Relaxed structures from a DFT study of one N2 molecule in amorphous SiO2 with one OH group to six Si (modelled as Si36O75H6)

They can include metastable forms, forms that only their symmetry keeps from distorting, and reference structures, such as a clean host or a free molecule. Many lattices were held, and may come from another functional. Learned potentials proposed many of the starting structures, and made any amorphous part.

A cell of the film with one added N2 (6 H, 2 N, 75 O and 36 Si atoms), relaxed in r2SCAN+rVV10:
119
Lattice="11.6697 0.0801 -0.1627 0.0801 11.7104 -0.3259 -0.1618 -0.3244 12.2447" pbc="T T T"
O 9.496 11.677 -0.331
Si 2.058 4.323 -0.14
O 8.034 6.872 -0.09
O 1.478 8.655 0.249
Si 1.681 1.182 0.261
O 0.108 0.956 0.426
Si 5.411 2.543 0.366
O 9.619 2.531 0.478
O 6.999 2.598 0.614
O 4.858 1.034 0.664
Si 10.272 1.076 0.83
O 2.385 4.889 1.34
O 4.681 3.572 1.361
Si 8.283 7.039 1.485
O 2.424 0.711 1.62
N 11.501 4.033 1.665
O 4.365 10.59 1.81
Si 3.992 0.443 1.927
O 9.679 6.306 1.896
Si 1.248 8.614 1.851
O 8.434 8.566 2.044
N 0.499 3.131 2.167
Si 3.685 4.511 2.223
O 7.004 6.365 2.232
O 0.555 7.185 2.248
O 0.301 9.883 2.195
O 10.232 0.923 2.44
O 4.419 5.871 2.601
O 2.669 8.714 2.621
O 5.282 8.33 2.737
Si 10.903 6.774 2.87
Si 4.098 9.412 2.893
Si 5.659 6.783 3.022
H 0.303 10.323 3.055
O 4.375 1.243 3.256
O 3.261 3.672 3.533
Si 8.985 8.814 3.561
O 10.397 8.045 3.746
O 11.221 5.536 3.857
O 9.145 10.36 3.92
Si 10.524 1.36 3.971
O 10.782 2.943 4.139
Si 3.796 2.341 4.279
O 4.115 10.022 4.396
O 0.213 0.494 4.606
O 5.898 6.563 4.611
O 7.976 8.146 4.615
O 6.96 11.602 4.695
Si 10.586 4.394 4.791
O 9.297 1.038 4.971
Si 8.521 11.411 4.99
O 2.548 1.741 5.096
O 9.004 4.631 5.102
O 5.075 2.669 5.193
Si 6.929 7.393 5.545
H 6.171 -0.046 5.677
Si 1.398 0.783 5.682
O 2.132 11.064 5.77
Si 3.65 10.488 5.864
O 11.37 4.459 6.208
O 6.169 8.512 6.396
Si 8.179 4.844 6.486
O 8.784 10.926 6.525
Si 5.425 3.358 6.597
O 6.978 3.792 6.633
O 7.636 6.356 6.555
O 4.542 -0.007 6.709
O 4.424 4.634 6.695
O 0.787 1.551 6.96
O 3.79 9.305 6.96
Si 5.061 8.482 7.565
O 11.058 10.159 7.643
Si 10.856 4.6 7.73
O 9.231 4.693 7.73
O 5.183 2.276 7.78
Si 9.796 11.17 7.76
O 4.609 6.988 7.917
O 1.046 8.007 7.949
O 10.197 1.005 7.975
Si 4.003 5.51 7.984
Si 4.696 0.791 8.141
O 2.394 5.653 8.103
Si -0.067 1.68 8.318
O 11.487 5.88 8.45
O 11.326 3.301 8.568
Si 1.233 6.587 8.721
Si 0.576 9.391 8.662
O 1.844 10.392 8.706
O 3.288 0.81 8.942
O 5.755 9.123 8.861
O 5.783 0.03 9.05
H 8.24 5.761 9.117
O 4.647 4.648 9.18
O 9.145 10.948 9.211
O 0.757 1.064 9.545
O 7.428 5.933 9.614
Si 2.056 0.104 9.715
Si 5.806 10.463 9.749
O 0.098 9.095 10.193
O 1.518 6.927 10.278
O 4.45 10.396 10.606
O 8.049 1.384 10.697
Si 4.604 4.267 10.73
O 7.093 10.618 10.715
H 0.078 4.061 10.815
Si 8.361 -0.215 10.88
O 4.939 2.695 11.075
Si 7.307 5.427 11.135
O 3.087 4.549 11.173
Si 0.509 7.857 11.177
O 2.155 -0.033 11.317
O 8.126 4.02 11.321
H 4.337 11.066 11.295
O 10.822 7.15 11.415
O 5.73 5.168 11.477
O 0.45 4.519 11.585
H 10.965 6.231 11.697
Si 8.114 2.51 11.877
O 1.906 2.383 12.131

A cell of the film with one added N2 (6 H, 2 N, 75 O and 36 Si atoms), relaxed in r2SCAN+rVV10:
119
Lattice="12.0737 -0.1073 0.0112 -0.1102 12.2191 0.2477 0.0128 0.2441 11.6212" pbc="T T T"
O 5.659 4.12 0.233
O 10.551 4.148 0.234
Si 4.089 4.448 0.212
Si 12.003 3.468 0.323
O 5.136 8.586 0.616
O 11.827 1.923 0.707
O 7.69 2.509 0.679
Si 11.213 7.576 0.658
O 2.614 9.271 0.78
Si 7.325 0.949 0.904
Si 7.137 4.011 0.865
O 7.736 8.398 0.922
O 5.717 0.742 0.952
O 10.338 8.8 1.247
O 0.82 4.332 1.461
Si 4.015 9.213 1.581
O 3.469 4.252 1.692
O 3.241 0.685 1.834
H 0.079 5.958 1.827
O 11.787 6.748 1.939
O 10.254 12.151 1.883
Si 4.717 0.046 2.016
Si 11.444 1.057 2.018
Si 8.885 8.763 1.961
O 4.524 10.68 2.03
O 7.946 0.516 2.364
O 7.104 4.465 2.409
O 0.691 0.396 2.497
Si 2.076 4.071 2.493
O 8.528 10.217 2.54
Si 2.113 0.987 2.948
O 3.79 8.292 2.884
Si 9.054 11.694 2.861
O 1.977 2.594 3.116
O 8.898 7.657 3.141
H 0.736 7.819 3.078
O 10.852 2.043 3.164
O 5.263 0.385 3.494
O 1.935 5.161 3.649
O 1.2 8.456 3.655
Si 7.299 3.943 3.926
O 8.812 3.425 4.1
Si 2.732 8.33 4.125
O 6.266 2.738 4.175
O 2.483 0.291 4.341
O 9.627 11.682 4.383
Si 10.252 2.801 4.453
Si 5.689 1.351 4.713
Si 9.477 7.648 4.653
O 10.67 6.577 4.777
O 11.248 4.011 4.853
O 6.985 5.137 4.949
O 10.033 9.127 4.993
O 3.043 9.644 5.011
O 3.013 7.032 5.056
Si 2.249 5.621 5.185
Si 9.544 10.555 5.545
O 6.801 0.591 5.624
O 4.366 1.621 5.613
O 10.107 1.816 5.732
Si 11.341 5.412 5.667
O 8.291 7.296 5.683
O 5.476 10.471 5.667
Si 3.065 0.668 5.797
O 3.193 4.567 5.946
O 0.822 5.812 5.938
O 8.014 10.499 6.036
Si 7.245 6.162 6.166
Si 3.982 10.127 6.213
Si 6.659 11.283 6.403
O 1.903 1.488 6.544
O 5.851 6.855 6.583
H 2.876 4.042 6.692
O 3.401 11.526 6.803
O 10.451 10.884 6.856
O 10.555 5.329 7.077
H 0.319 10.428 7.102
Si 10.178 1.931 7.349
O 4.189 8.943 7.293
O 7.914 5.375 7.425
Si 5.314 7.856 7.736
O 1.046 10.504 7.737
O 11.734 2.165 7.751
Si 1.207 1.863 7.943
O 9.291 3.171 7.87
O 9.575 0.59 8.03
Si 9.319 4.785 7.967
O 6.49 11.245 8.032
O 6.65 8.655 8.221
Si 9.936 11.259 8.377
O 2.049 3.141 8.49
N 4.96 1.587 8.811
O 1.304 0.598 8.929
O 4.583 6.957 8.853
Si 7.152 10.031 8.9
O 8.758 10.266 8.861
N 5.84 2.215 9.075
Si 0.723 11.262 9.133
O 2.337 5.652 9.278
O 11.183 11.1 9.377
O 9.557 5.217 9.497
Si 2.098 4.127 9.765
Si 3.36 6.782 9.873
O 2.623 8.186 10.102
O 1.52 10.565 10.327
O 0.67 3.983 10.511
O 6.71 9.997 10.472
O 6.643 7.353 10.603
O 3.304 3.723 10.786
H 7.088 6.58 10.989
Si 9.628 5.455 11.077
Si 1.791 9.173 11.07
O 7.977 0.319 11.327
O 3.859 6.21 11.317
H 7.406 11.738 11.275
O 10.233 6.92 11.358
O 0.374 8.47 11.388
Si 6.556 8.694 11.479
O 8.122 5.29 11.681

A cell of the film with one added N2 (6 H, 2 N, 75 O and 36 Si atoms), relaxed in r2SCAN+rVV10:
119
Lattice="12.0737 -0.1073 0.0112 -0.1102 12.2191 0.2477 0.0128 0.2441 11.6212" pbc="T T T"
O 5.678 4.126 0.233
O 10.569 4.146 0.227
Si 4.105 4.44 0.21
Si 12.019 3.465 0.322
O 5.156 8.576 0.623
O 11.841 1.921 0.711
O 7.706 2.512 0.689
Si 11.23 7.574 0.656
O 2.635 9.282 0.77
Si 7.307 0.959 0.918
Si 7.153 4.015 0.873
O 7.759 8.388 0.908
O 5.696 0.8 0.99
O 10.357 8.801 1.241
O 0.833 4.33 1.46
O 10.346 -0.052 1.622
Si 4.035 9.222 1.575
O 3.482 4.231 1.688
O 3.214 0.653 1.837
H 0.094 5.955 1.824
O 11.799 6.744 1.937
Si 4.704 0.052 2.026
Si 11.431 1.062 2.019
Si 8.902 8.761 1.95
O 4.555 10.688 2.016
O 7.927 0.507 2.372
O 7.113 4.466 2.417
O 0.665 0.391 2.519
Si 2.088 4.06 2.49
O 8.535 10.214 2.528
O 3.798 8.31 2.884
Si 9.046 11.695 2.854
Si 2.095 0.974 2.955
O 1.977 2.584 3.115
O 8.917 7.656 3.131
H 0.743 7.818 3.072
O 10.835 2.054 3.158
O 5.232 0.38 3.513
O 1.952 5.154 3.643
O 1.205 8.457 3.648
Si 7.287 3.937 3.935
O 8.794 3.409 4.125
Si 2.736 8.335 4.121
O 6.242 2.738 4.169
O 2.469 0.282 4.35
O 9.627 11.684 4.373
Si 10.244 2.801 4.458
Si 9.482 7.652 4.648
Si 5.669 1.354 4.722
O 11.237 4.018 4.847
O 10.68 6.589 4.783
O 6.972 5.13 4.958
O 3.018 7.032 5.048
O 10.029 9.133 4.993
O 3.039 9.643 5.018
Si 2.26 5.618 5.179
Si 9.543 10.564 5.54
O 6.788 0.597 5.627
O 4.349 1.623 5.627
O 10.121 1.812 5.736
Si 11.346 5.414 5.665
O 8.287 7.295 5.664
O 5.472 10.47 5.675
Si 3.052 0.664 5.803
O 3.208 4.569 5.941
O 0.83 5.802 5.93
O 8.012 10.513 6.032
Si 7.243 6.166 6.163
Si 3.977 10.125 6.22
Si 6.654 11.289 6.405
O 1.882 1.477 6.545
O 5.85 6.862 6.577
H 2.899 4.041 6.688
O 10.45 10.896 6.85
O 3.394 11.525 6.812
O 10.563 5.331 7.078
H 0.318 10.43 7.091
O 4.185 8.943 7.302
Si 10.179 1.938 7.352
O 7.92 5.392 7.425
Si 5.315 7.857 7.736
O 1.04 10.497 7.733
O 11.73 2.192 7.763
Si 1.197 1.865 7.946
O 9.28 3.177 7.859
O 9.586 0.596 8.04
Si 9.322 4.792 7.964
O 6.488 11.248 8.034
O 6.652 8.657 8.217
Si 9.935 11.261 8.373
O 2.062 3.128 8.491
O 8.758 10.266 8.85
O 1.277 0.594 8.928
O 4.594 6.951 8.853
Si 7.153 10.032 8.897
Si 0.712 11.253 9.129
O 2.351 5.644 9.277
N 4.318 0.723 9.374
O 11.176 11.081 9.378
O 9.562 5.214 9.496
Si 2.119 4.117 9.763
Si 3.371 6.775 9.874
O 2.639 8.183 10.099
O 1.524 10.56 10.316
N 4.282 12.114 10.36
O 0.693 3.972 10.513
O 6.719 9.99 10.47
O 6.652 7.346 10.598
O 3.329 3.713 10.778
H 7.1 6.575 10.985
Si 9.643 5.455 11.076
Si 1.808 9.173 11.066
O 7.925 0.32 11.332
O 3.866 6.202 11.319
H 7.352 11.737 11.289
O 10.252 6.92 11.353
O 0.395 8.466 11.389
Si 6.569 8.687 11.476
O 8.141 5.291 11.689

A cell of the film with one added N2 (6 H, 2 N, 75 O and 36 Si atoms), relaxed in r2SCAN+rVV10:
119
Lattice="12.0737 -0.1073 0.0112 -0.1102 12.2191 0.2477 0.0128 0.2441 11.6212" pbc="T T T"
O 5.656 4.141 0.235
O 10.548 4.137 0.239
Si 4.084 4.46 0.208
Si 12.007 3.471 0.327
O 5.14 8.59 0.614
O 11.845 1.921 0.702
O 7.677 2.516 0.7
Si 11.22 7.573 0.652
O 2.615 9.268 0.778
Si 7.315 0.953 0.908
Si 7.132 4.022 0.87
O 7.738 8.389 0.926
O 5.708 0.74 0.952
O 10.342 8.798 1.234
O 0.812 4.335 1.474
O 10.358 -0.059 1.623
Si 4.016 9.21 1.581
O 3.461 4.249 1.684
O 3.232 0.673 1.836
H 0.085 5.961 1.831
O 11.799 6.755 1.936
Si 4.711 0.043 2.019
Si 11.441 1.061 2.011
Si 8.893 8.76 1.956
O 4.522 10.676 2.038
O 7.937 0.509 2.364
O 7.098 4.484 2.412
O 0.68 0.393 2.503
Si 2.075 4.068 2.497
O 8.536 10.216 2.533
Si 2.104 0.981 2.95
O 3.789 8.284 2.882
Si 9.054 11.696 2.854
O 1.976 2.589 3.115
O 8.917 7.656 3.138
H 0.742 7.826 3.081
O 10.849 2.056 3.15
O 5.261 0.387 3.494
O 1.948 5.156 3.656
O 1.204 8.457 3.666
Si 7.296 3.951 3.925
O 8.81 3.434 4.092
Si 2.738 8.33 4.128
O 6.263 2.744 4.169
O 2.474 0.285 4.343
Si 10.25 2.809 4.443
O 9.635 11.685 4.373
Si 5.686 1.358 4.71
Si 9.489 7.652 4.653
O 11.246 4.017 4.848
O 10.687 6.588 4.785
O 6.985 5.138 4.957
O 10.037 9.134 4.993
O 3.057 9.645 5.01
O 3.019 7.033 5.062
Si 2.263 5.617 5.192
Si 9.551 10.565 5.541
O 6.797 0.604 5.628
O 4.359 1.627 5.602
O 10.106 1.818 5.718
Si 11.351 5.413 5.668
O 8.299 7.298 5.677
O 5.484 10.479 5.675
Si 3.063 0.67 5.793
O 0.834 5.798 5.943
O 3.22 4.574 5.95
O 8.022 10.518 6.038
Si 7.252 6.169 6.167
Si 3.988 10.132 6.215
Si 6.664 11.297 6.409
O 1.904 1.493 6.543
O 5.859 6.865 6.584
H 2.913 4.025 6.683
O 3.403 11.532 6.804
O 10.46 10.892 6.851
O 10.564 5.332 7.079
H 0.325 10.435 7.105
Si 10.174 1.932 7.334
O 4.193 8.949 7.297
O 7.921 5.386 7.429
O 11.728 2.16 7.743
Si 5.319 7.864 7.738
O 1.049 10.509 7.744
O 9.289 3.175 7.85
Si 1.204 1.87 7.939
O 9.565 0.594 8.016
Si 9.325 4.788 7.965
O 6.498 11.258 8.039
O 6.654 8.665 8.223
Si 9.937 11.267 8.37
O 2.037 3.151 8.487
N 5.498 2.646 8.566
O 1.312 0.607 8.929
O 4.589 6.96 8.853
Si 7.158 10.04 8.902
O 8.765 10.269 8.857
Si 0.723 11.273 9.136
N 6.403 2.861 9.177
O 2.336 5.665 9.27
O 11.183 11.12 9.374
O 9.565 5.205 9.498
Si 2.099 4.139 9.759
Si 3.36 6.793 9.868
O 2.63 8.202 10.09
O 1.515 10.576 10.335
O 0.677 4.003 10.519
O 6.721 10.001 10.476
O 6.646 7.356 10.601
O 3.312 3.735 10.772
H 7.094 6.584 10.984
Si 9.631 5.447 11.078
Si 1.793 9.178 11.066
O 7.968 0.336 11.323
O 3.848 6.222 11.317
H 7.397 11.757 11.266
O 10.242 6.911 11.357
O 0.379 8.468 11.377
Si 6.561 8.696 11.48
O 8.123 5.29 11.679

A cell of the film with one added N2 (6 H, 2 N, 75 O and 36 Si atoms), relaxed in r2SCAN+rVV10:
119
Lattice="12.0737 -0.1073 0.0112 -0.1102 12.2191 0.2477 0.0128 0.2441 11.6212" pbc="T T T"
O 5.674 4.114 0.224
O 10.56 4.144 0.222
Si 4.101 4.434 0.203
Si 12.009 3.459 0.324
O 5.131 8.588 0.613
O 11.824 1.914 0.705
O 7.707 2.509 0.679
Si 11.217 7.576 0.674
O 2.622 9.324 0.785
Si 7.336 0.95 0.91
Si 7.151 4.012 0.858
O 7.729 8.386 0.928
O 5.728 0.753 0.968
O 10.326 8.785 1.266
O 0.821 4.323 1.467
Si 4.022 9.227 1.585
O 3.473 4.222 1.677
O 3.248 0.672 1.841
H 0.08 5.948 1.833
O 11.786 6.737 1.948
O 10.263 12.12 1.87
Si 4.73 0.049 2.029
Si 11.444 1.035 2.008
Si 8.87 8.752 1.974
O 4.556 10.681 2.047
O 7.964 0.518 2.367
O 7.11 4.469 2.401
O 0.696 0.384 2.491
Si 2.085 4.058 2.49
O 8.515 10.21 2.547
Si 2.114 0.977 2.949
O 3.781 8.296 2.88
Si 9.062 11.683 2.858
O 1.977 2.584 3.117
H 0.732 7.826 3.088
O 10.832 2.006 3.156
O 8.875 7.648 3.156
O 5.266 0.394 3.507
O 1.964 5.155 3.642
O 1.195 8.467 3.66
Si 7.302 3.951 3.92
O 8.816 3.433 4.089
Si 2.729 8.338 4.125
O 6.269 2.748 4.181
O 2.48 0.288 4.348
Si 10.25 2.793 4.434
O 9.643 11.673 4.377
Si 5.689 1.363 4.725
Si 9.466 7.642 4.665
O 11.272 3.998 4.784
O 10.652 6.563 4.78
O 6.992 5.148 4.941
O 10.034 9.12 4.989
O 3.051 9.652 5.009
O 3.003 7.039 5.059
Si 2.25 5.621 5.181
Si 9.554 10.55 5.542
O 6.797 0.599 5.638
O 4.36 1.635 5.616
Si 11.337 5.379 5.632
O 10.095 1.841 5.736
O 8.287 7.3 5.705
O 5.491 10.467 5.667
Si 3.066 0.67 5.799
O 0.811 5.802 5.917
O 3.19 4.576 5.958
O 8.025 10.512 6.039
Si 7.243 6.159 6.173
Si 3.994 10.13 6.21
Si 6.666 11.288 6.407
O 1.899 1.477 6.554
O 5.847 6.845 6.593
H 2.872 4.064 6.713
O 3.426 11.535 6.802
O 10.464 10.879 6.85
O 10.545 5.23 7.032
H 0.32 10.515 7.079
O 4.191 8.944 7.291
Si 10.166 1.926 7.354
O 7.911 5.359 7.425
O 11.723 2.17 7.749
Si 5.312 7.856 7.74
O 1.056 10.589 7.705
Si 1.198 1.875 7.944
O 9.26 3.139 7.913
O 9.575 0.574 8.019
Si 9.312 4.755 7.963
O 6.496 11.244 8.036
N 10.939 7.982 8.084
O 6.65 8.653 8.222
Si 9.94 11.247 8.371
O 2.043 3.16 8.473
N 11.929 7.667 8.482
O 4.577 6.966 8.86
Si 7.156 10.028 8.901
O 8.763 10.259 8.861
O 1.296 0.629 8.957
Si 0.727 11.289 9.129
O 2.334 5.661 9.29
O 11.189 11.095 9.372
O 9.584 5.23 9.478
Si 2.107 4.13 9.761
Si 3.361 6.786 9.888
O 2.635 8.19 10.14
O 1.526 10.564 10.303
O 0.687 3.971 10.517
O 6.716 9.992 10.474
O 6.639 7.349 10.605
O 3.324 3.716 10.763
H 7.093 6.58 10.987
Si 9.645 5.457 11.064
Si 1.797 9.193 11.084
O 7.98 0.315 11.334
O 3.868 6.2 11.324
O 10.257 6.92 11.349
H 7.399 11.743 11.273
O 0.381 8.501 11.428
Si 6.552 8.691 11.48
O 8.136 5.286 11.664

A cell of the film with one added N2 (6 H, 2 N, 75 O and 36 Si atoms), relaxed in r2SCAN+rVV10:
119
Lattice="12.0737 -0.1073 0.0112 -0.1102 12.2191 0.2477 0.0128 0.2441 11.6212" pbc="T T T"
O 5.68 4.108 0.226
Si 4.109 4.436 0.224
O 10.589 4.121 0.322
Si -0.005 3.604 0.378
Si 11.243 7.534 0.621
O 5.151 8.569 0.611
O 12.001 1.944 0.785
O 7.657 2.462 0.767
O 2.62 9.236 0.782
Si 7.144 3.985 0.886
O 7.746 8.371 0.934
O 5.651 0.753 1.023
Si 7.261 0.907 0.973
O 10.363 8.772 1.17
O 0.878 4.38 1.515
O 10.347 0.008 1.597
Si 4.023 9.178 1.582
O 3.516 4.226 1.715
H 0.138 5.975 1.85
O 3.177 0.601 1.877
O 11.82 6.759 1.932
Si 8.934 8.732 1.929
Si 11.46 1.081 2.04
O 4.527 10.643 2.045
Si 4.668 0.005 2.063
O 7.914 0.448 2.41
O 7.103 4.482 2.419
Si 2.131 4.06 2.533
O 8.607 10.19 2.51
O 0.637 0.376 2.621
Si 9.081 11.681 2.84
O 3.797 8.256 2.887
Si 2.082 0.959 3.006
O 10.831 2.114 3.114
O 1.995 2.574 3.137
O 8.976 7.613 3.099
H 0.759 7.843 3.09
O 5.217 0.342 3.542
O 2.013 5.133 3.703
O 1.223 8.457 3.691
Si 7.295 3.937 3.93
O 6.292 2.696 4.134
O 8.823 3.473 4.12
Si 2.76 8.328 4.145
O 9.698 11.655 4.343
O 2.479 0.28 4.399
Si 10.259 2.828 4.434
Si 9.52 7.608 4.624
Si 5.699 1.334 4.72
O 10.731 6.563 4.792
O 11.278 4.001 4.877
O 6.949 5.093 4.984
O 10.052 9.096 4.954
O 3.091 9.65 5.014
O 3.045 7.046 5.097
Si 2.317 5.618 5.232
Si 9.594 10.53 5.505
O 6.812 0.579 5.628
O 4.386 1.644 5.628
O 8.316 7.246 5.628
O 10.13 1.774 5.654
Si 11.392 5.399 5.692
O 5.531 10.434 5.679
Si 3.104 0.663 5.831
O 3.32 4.642 6.019
O 0.877 5.773 5.968
O 8.068 10.515 6.014
Si 7.269 6.139 6.169
Si 4.031 10.115 6.223
Si 6.704 11.27 6.404
H 3.031 3.831 6.452
O 1.966 1.505 6.59
O 5.886 6.848 6.586
O 10.514 10.819 6.815
O 3.474 11.525 6.821
O 10.606 5.324 7.103
H 0.382 10.4 7.09
Si 10.186 1.885 7.266
O 4.219 8.929 7.306
O 7.964 5.382 7.434
O 11.733 2.114 7.704
Si 5.345 7.839 7.743
O 1.105 10.502 7.727
O 9.302 3.142 7.756
O 9.575 0.527 7.91
Si 1.205 1.849 7.965
Si 9.359 4.749 7.959
O 6.537 11.226 8.033
O 6.684 8.632 8.225
Si 9.966 11.208 8.319
O 2.008 3.124 8.547
O 8.796 10.223 8.834
O 1.304 0.578 8.941
O 4.624 6.935 8.862
Si 7.189 10.007 8.899
Si 0.742 11.238 9.125
O 2.365 5.651 9.283
O 11.202 11.059 9.332
O 9.607 5.098 9.512
Si 2.105 4.137 9.787
Si 3.396 6.77 9.877
O 2.68 8.188 10.09
O 1.525 10.542 10.331
N 10.397 1.369 10.424
N 9.642 2.186 10.4
O 6.742 9.967 10.472
O 0.684 4.051 10.559
O 6.668 7.32 10.615
O 3.31 3.718 10.804
H 7.121 6.551 10.998
Si 9.667 5.379 11.091
Si 1.815 9.145 11.057
O 3.877 6.2 11.331
O 10.267 6.856 11.338
O 0.408 8.409 11.342
H 7.255 11.688 11.327
O 7.861 0.241 11.398
Si 6.575 8.667 11.482
O 8.154 5.221 11.681

A cell of the film with one added N2 (6 H, 2 N, 75 O and 36 Si atoms), relaxed in r2SCAN+rVV10:
119
Lattice="12.0737 -0.1073 0.0112 -0.1102 12.2191 0.2477 0.0128 0.2441 11.6212" pbc="T T T"
O 10.565 4.298 0.137
Si 11.968 3.557 0.344
Si 4.131 4.414 0.409
O 7.731 2.487 0.618
O 5.681 4.074 0.591
Si 11.101 7.721 0.563
O 5.038 8.648 0.559
O 2.512 9.261 0.563
O 11.661 2.059 0.815
O 5.653 0.814 0.923
Si 7.271 0.956 0.883
Si 7.242 3.989 0.948
O 7.607 8.463 0.959
O 10.219 8.913 1.199
O 0.757 4.443 1.485
Si 3.861 9.286 1.451
O 10.307 -0.008 1.7
H 0.029 6.114 1.732
O 11.77 6.919 1.814
O 3.18 0.883 1.877
O 3.411 4.455 1.853
O 4.287 10.794 1.86
Si 4.614 0.129 1.959
Si 8.794 8.818 1.957
Si 11.328 1.163 2.112
O 7.858 0.549 2.364
O 7.495 4.401 2.482
O 0.613 0.568 2.592
Si 1.978 4.226 2.558
O 8.442 10.257 2.574
O 3.614 8.413 2.785
Si 8.967 11.736 2.882
Si 2.05 1.154 3
O 8.86 7.68 3.107
H 0.634 7.97 3.051
O 1.903 2.754 3.205
O 10.683 2.104 3.262
O 5.219 0.344 3.441
O 1.738 5.331 3.679
O 1.078 8.565 3.685
O 6.274 2.708 4.037
Si 7.339 3.917 4.014
Si 2.631 8.451 4.086
O 2.448 0.413 4.361
O 9.508 11.714 4.412
Si 5.723 1.324 4.621
Si 10.259 2.809 4.644
O 8.77 3.416 4.555
Si 9.434 7.64 4.62
O 10.644 6.583 4.729
O 11.281 4.03 4.933
O 6.821 5.135 4.926
O 2.955 7.164 5.027
O 9.968 9.127 4.981
O 2.986 9.759 4.962
Si 2.181 5.762 5.19
O 6.856 0.581 5.52
Si 9.442 10.546 5.528
O 4.448 1.623 5.582
O 8.254 7.236 5.64
Si 11.322 5.47 5.685
O 5.374 10.568 5.685
Si 3.087 0.77 5.792
O 10.3 1.772 5.888
O 3.189 4.716 5.881
O 0.783 5.933 6.004
O 7.912 10.42 6.014
Si 7.174 6.14 6.143
H 2.899 3.835 6.154
Si 3.882 10.197 6.212
Si 6.62 11.306 6.381
O 2.039 1.767 6.519
O 5.823 6.897 6.594
H 0.264 10.115 6.662
O 10.346 10.919 6.812
O 3.285 11.597 6.82
O 10.492 5.4 7.067
O 4.11 8.984 7.259
O 0.957 10.069 7.332
O 7.853 5.285 7.357
Si 10.333 1.939 7.503
Si 5.252 7.914 7.718
O 11.876 2.255 7.913
O 9.387 3.174 7.946
Si 9.281 4.794 7.946
Si 1.295 1.747 7.96
O 6.479 11.332 8.013
O 9.813 0.581 8.223
O 6.568 8.742 8.207
O 1.255 0.221 8.417
Si 9.973 11.198 8.382
Si 0.753 10.878 8.719
O 4.533 7.025 8.845
O 2.231 2.652 8.902
Si 7.107 10.102 8.889
O 8.716 10.31 8.868
O 11.268 10.736 9.217
O 2.603 5.267 9.259
O 9.456 5.321 9.452
O 1.729 10.215 9.8
Si 3.399 6.554 9.865
Si 2.241 3.851 9.958
O 2.368 7.733 10.185
O 6.657 10.061 10.461
O 0.753 3.94 10.595
O 6.627 7.423 10.578
Si 1.714 9.024 10.876
Si 9.562 5.556 11.027
H 6.99 6.628 11.002
O 3.355 3.567 11.111
N 1.474 0.614 11.221
O 0.184 8.674 11.23
O 4.032 6.088 11.288
O 10.093 7.045 11.317
H 7.313 11.707 11.279
O 7.91 0.265 11.351
Si 6.479 8.755 11.462
O 8.077 5.303 11.657
N 0.802 11.941 11.822

A cell of the film with one added N2 (6 H, 2 N, 75 O and 36 Si atoms), relaxed in r2SCAN+rVV10:
119
Lattice="11.9688 -0.2539 -0.1469 -0.2523 11.9555 0.0988 -0.1467 0.0987 11.6706" pbc="T T T"
Si 11.292 1.574 -0.053
O 10.879 9.957 -0.043
O 3.476 0.846 0.067
O 7.779 3.167 0.074
O 5.174 3.305 0.339
Si -0.006 4.638 0.34
Si 8.055 4.769 0.282
O 0.903 1.573 0.381
Si 4.965 9.148 0.362
O 6.622 5.478 0.55
O 4.873 10.765 0.657
Si 5.148 4.846 0.852
O 10.562 1.162 1.325
O 8.878 8.81 1.302
O 9.056 5.1 1.517
O 5.401 8.38 1.703
O 11.601 4.276 1.778
N 0.801 7.483 2.145
N 1.831 7.061 2.16
H 5.65 0.087 2.276
H 6.143 8.663 2.258
O 4.801 4.882 2.404
Si 10.174 4.549 2.526
Si 10.844 0.183 2.585
O 5.441 0.975 2.599
O 9.495 10.973 2.666
O 0.083 11.705 2.742
Si 9.105 9.411 2.79
O 2.872 0.359 2.918
O 9.539 3.234 3.233
H 10.336 7.642 3.534
Si 4.144 1.165 3.552
O 10.236 8.604 3.606
O 7.664 9.41 3.574
Si 1.399 11.458 3.636
O 3.876 2.749 3.724
O 10.559 5.596 3.726
O 1.747 9.861 3.838
Si 4.59 4.214 3.851
O 10.662 1.022 3.988
Si 10.132 2.461 4.53
O 6.048 4.112 4.529
O 3.613 5.23 4.638
O 1.048 5.612 4.918
O 1.352 0.088 5.018
O 4.379 0.5 5.031
Si 11.465 5.09 5.008
O 4.08 9.762 4.969
O 11.261 3.471 5.136
Si 2.564 9.221 5.114
Si 7.552 10.041 5.085
H 9.213 11.635 5.133
O 6.309 11.057 5.173
O 2.59 7.627 5.296
H 6.207 3.795 5.429
Si 2.505 6.013 5.477
O 8.907 10.801 5.512
Si 4.771 11.064 5.642
O 9.048 2.182 5.706
O 7.351 8.838 6.139
O 10.963 5.942 6.283
O 1.902 9.903 6.461
Si 0.999 11.27 6.524
O 11.446 10.568 6.607
O 2.679 5.539 7.03
Si 8.602 2.86 7.121
O 7.004 3.144 7.096
O 8.479 6.677 7.093
O 4.552 10.909 7.236
O 9.357 4.246 7.325
Si 9.791 5.78 7.387
Si 8.164 8.233 7.389
O 1.899 3.052 7.485
O 4.485 3.628 7.548
O 1.759 0.349 7.551
O 9.6 8.941 7.586
Si 2.993 4.194 7.885
Si 10.519 10.214 7.872
O 5.568 1.223 8.02
O 11.623 1.565 8.058
Si 5.765 2.809 8.098
Si 1.282 1.747 8.217
H 2.306 9.164 8.266
O 9.635 11.496 8.287
O 9.003 1.932 8.384
Si 5.109 11.646 8.552
O 7.292 8.414 8.735
Si 10.264 0.993 8.762
O 10.403 6.167 8.824
O 6.494 10.932 8.987
O 2.732 9.167 9.135
O 11.527 9.897 9.094
O 2.919 4.472 9.472
O 6.119 3.223 9.614
O 1.864 1.75 9.715
Si 6.961 9.603 9.785
O 4.129 11.612 9.84
O 2.083 6.804 10.176
O 10.528 0.867 10.357
Si 9.965 6.327 10.364
Si 2.277 8.378 10.46
O 8.622 5.455 10.626
O 8.277 10.033 10.625
O 9.662 7.855 10.717
Si 2.575 5.396 10.751
O 5.842 9.044 10.792
Si 0.043 10.19 10.776
O 1.079 11.394 10.995
Si 1.844 0.945 11.112
O 0.84 8.831 11.064
O 5.985 1.121 11.248
Si 6.211 2.716 11.156
O 11.005 3.235 11.207
Si 4.665 0.167 11.262
O 11.192 5.842 11.282
Si 9.348 9.215 11.509
O 3.382 8.676 11.595
O 1.424 4.697 11.674
O 3.875 5.69 11.654
